Relaxed structures from a DFT study of gaseous GaMe(OiPr); name: isopropoxo(methyl)gallium

They can include metastable forms and fragments. An ion may have rearranged or come apart. Learned potentials proposed many of the starting structures.

The neutral form of GaMe(OiPr) (4 C, 1 Ga, 10 H and 1 O atoms, doublet), relaxed in ωB97X-D3(BJ):
16
pbc="F F F"
Ga 0.917 0.761 -1.139
C 0.557 1.56 -2.93
H 0.854 2.619 -2.945
H 1.13 1.026 -3.702
H -0.521 1.47 -3.136
C -0.306 0.376 2.008
C -0.7 -0.553 0.861
C 0.102 -1.852 0.876
O -0.586 0.1 -0.39
H -0.887 1.309 1.96
H 0.766 0.63 1.943
H -0.486 -0.098 2.987
H -1.771 -0.807 0.975
H -0.189 -2.491 0.029
H -0.062 -2.414 1.81
H 1.182 -1.635 0.794

The cation of GaMe(OiPr) (4 C, 1 Ga, 10 H and 1 O atoms, charge +1, singlet), relaxed in ωB97X-D3(BJ):
16
pbc="F F F"
Ga -0.197 0.746 -1.367
C 0.697 1.132 -3.003
H 1.379 1.98 -2.846
H 1.264 0.243 -3.317
H -0.054 1.387 -3.766
C -0.464 0.25 2.345
C -0.804 -0.461 1.05
C 0.318 -1.338 0.515
O -1.139 0.547 0.041
H -1.284 0.916 2.646
H 0.457 0.847 2.239
H -0.307 -0.488 3.147
H -1.722 -1.056 1.17
H 0.02 -1.838 -0.426
H 0.6 -2.136 1.218
H 1.235 -0.732 0.354

The anion of GaMe(OiPr) (4 C, 1 Ga, 10 H and 1 O atoms, charge -1, singlet), relaxed in ωB97X-D3(BJ):
16
pbc="F F F"
Ga 2.187 0.321 -0.179
C 2.329 0.807 -2.193
H 1.707 1.698 -2.404
H 3.366 1.016 -2.516
H 1.929 -0.025 -2.805
C -1.152 -1.608 0.673
C -0.434 -0.268 0.882
C -1.434 0.838 1.244
O 0.282 0.081 -0.258
H -1.729 -1.913 1.566
H -0.413 -2.393 0.446
H -1.842 -1.534 -0.186
H 0.25 -0.392 1.755
H -2.018 0.589 2.149
H -0.895 1.782 1.422
H -2.134 1 0.405
